Hf4In2CO (P-3m1)

Hf4In2CO was modelled from Ti4In2CO (P-3m1; itself a constructed crystal) by replacing Ti by Hf.

The DFT code relaxed the cell in r2SCAN, with the DFT code's soft PAW datasets, plane waves to 500 eV, Gaussian smearing of 0.1 eV. A copy was also relaxed with PBEsol and the machine-learned potential PET-OMat-S.

Computing times, on virtual CPUs of a shared AMD EPYC server
Method | k-points | One run
r2SCAN | 13×13×3 | 76 s on 1 CPU
PBEsol | 13×13×3 | 39 s on 1 CPU
r2SCAN+SOC | 13×13×3 | 1.7 min on 2 CPUs
HSE06 | 11×11×3 | 79 s on 8 CPUs
PET-OMat-S | n/a | under 1 s on 1 CPU
One run is the wall time to compute the 8-atom cell from scratch, at fixed geometry with those k-points, plus any analysis of its bands, orbitals and charges, which differs between methods.

The formation energy's elemental references include diamond-cubic C. The density of states is a broadened average over interpolated bands, and can be 20% or more from the value at the Fermi level itself.

The crystal is trigonal (P-3m1). Its primitive cell in extended XYZ format, in Å:
8
Lattice="3.262 0 0 -1.631 2.825 0 0 0 14.892" pbc="T T T"
C 0 0 0
O 0 0 7.446
Hf 0 1.883 1.236
Hf 1.631 0.942 13.656
Hf 0 1.883 6.137
Hf 1.631 0.942 8.755
In 0 1.883 11.17
In 1.631 0.942 3.721

Property | r2SCAN | PBEsol | PET-OMat-S
Formation energy (eV/atom) | −1.057 | −1.015 | n/a
Volume per atom (Å³) | 17.15 | 16.82 | 17.51
Bulk modulus (GPa) | n/a | 142 | 122
Density of states at E_F (states/eV per atom) | 0.45 | 0.47 | n/a
Shear modulus (GPa) | n/a | 78 | 61
Debye temperature from elasticity (K) | n/a | 330 | 295
Highest phonon at Γ (cm⁻¹) | n/a | 619 | 606

It has no band gap in r2SCAN, and the states at the Fermi level are mainly Hf d. It has none in HSE06 either.

At 0 K, PBEsol finds an imaginary vibration in a supercell of 400 atoms, which may only come from too few k-points.